Relaxed structures from a DFT study of the reaction O-SiMe3* + OH → O-SiMe2(CH2)* + H2O (hydrogen abstraction by a radical; following O-H* + SiMe3(NMe2) → O-SiMe3* + HNMe2; the grafted Si is bonded to one O of the surface) on α-cristobalite SiO2(101) with 4.9 single silanols per nm²

They can include metastable forms and reference structures, such as a clean host or a free molecule. Learned potentials proposed many of the starting structures, and made any amorphous part.

A slab (C3H23O64Si33, net moment 1 μB), relaxed in r2SCAN+rVV10 with the first 40 atoms held:
123
Lattice="12.8567 0 0 -2.0524 12.6918 0 0 0 27.5" pbc="T T F"
H 7.08 2.814 6
H 3.353 5.987 6
H -0.375 9.16 6
H 8.755 12.333 6
H 1.73 0.184 6.474
H 10.859 3.357 6.474
H 7.132 6.53 6.474
H 3.405 9.703 6.474
O 5.86 1.102 7.332
O 2.133 4.275 7.332
O 11.262 7.448 7.332
O 7.535 10.621 7.332
Si 6.589 2.542 7.355
Si 2.862 5.715 7.355
Si -0.866 8.888 7.355
Si 8.264 12.061 7.355
Si 2.254 0.294 7.843
O 9.266 0.518 7.774
Si 11.383 3.467 7.843
O 5.539 3.691 7.774
Si 7.656 6.64 7.843
O 1.812 6.864 7.774
Si 3.929 9.813 7.843
O 10.942 10.037 7.774
O 0 2.816 7.898
O 9.129 5.989 7.898
O 5.402 9.162 7.898
O 1.675 12.335 7.898
Si 5.232 0.017 8.345
O 2.383 1.84 8.29
Si 1.505 3.19 8.345
O 11.512 5.013 8.29
Si 10.634 6.363 8.345
O 7.785 8.186 8.29
Si 6.907 9.536 8.345
O 4.058 11.358 8.29
O 7.806 2.577 8.414
O 4.078 5.75 8.414
O 0.351 8.923 8.414
O 9.48 12.096 8.414
Si 10.774 11.237 8.848
Si 9.108 1.719 8.854
O 10.408 2.677 8.863
Si 5.378 4.893 8.855
O 6.681 5.847 8.864
Si 1.65 8.065 8.854
O 2.953 9.019 8.864
O -0.775 12.187 8.866
O 5.251 0.64 9.838
O 1.528 3.827 9.825
O 10.67 7.008 9.821
O 6.935 10.174 9.824
O 10.516 10.659 10.333
O 8.941 1.15 10.356
O 5.189 4.333 10.36
O 1.456 7.495 10.355
O 0.119 2.122 11.243
O 9.224 5.318 11.212
O 5.49 8.497 11.233
O 1.756 11.662 11.242
Si 4.609 0.379 11.296
Si 0.874 3.555 11.269
Si 9.999 6.74 11.256
Si 6.273 9.916 11.266
O -0.159 4.747 11.619
O 8.967 7.931 11.597
O 5.256 11.118 11.611
O 3.601 1.59 11.662
Si 9.416 1.356 11.892
Si 5.674 4.532 11.894
Si 1.928 7.691 11.893
Si 11.045 10.823 11.851
O -0.343 10.171 11.968
O 10.888 0.748 12.149
O 7.151 3.927 12.123
O 3.406 7.091 12.124
O 9.529 2.922 12.277
O 5.78 6.094 12.295
O 2.028 9.249 12.305
Si 1.167 10.617 12.334
O -1.664 12.378 12.264
O 5.77 0.375 12.422
Si 12.445 1.085 12.381
O 2.042 3.59 12.386
Si 8.697 4.299 12.364
O 11.156 6.753 12.387
Si 4.949 7.475 12.375
O 7.437 9.926 12.389
Si -0.385 5.886 12.749
Si 8.746 9.049 12.75
O 8.355 0.581 12.827
Si 3.363 2.741 12.776
O 4.638 3.733 12.846
O 0.889 6.88 12.834
O 10.028 10.034 12.836
Si 5.064 12.234 12.775
O -0.157 1.759 13.845
O 8.916 5.015 13.815
O 5.139 8.191 13.831
O 1.262 11.332 13.763
H 0.766 1.771 14.14
O 2.973 2.105 14.222
H 9.814 4.96 14.17
O -0.739 5.186 14.178
H 6.04 8.185 14.184
O 8.406 8.317 14.164
H 4.869 10.558 14.228
O 4.913 11.52 14.221
H 8.7 7.404 14.265
H -0.346 4.326 14.36
H 3.535 1.429 14.628
H 1.247 8.71 15.396
H -1.237 10.537 15.432
Si 1.149 11.169 15.403
H 2.87 9.39 15.524
H -1.057 12.285 15.564
H 5.24 0.013 15.799
C 1.838 9.503 15.864
C -0.637 11.329 15.887
C 2.158 12.546 16.111
H 3.888 0.472 16.944
H 1.819 9.341 16.944
H -0.76 11.259 16.97
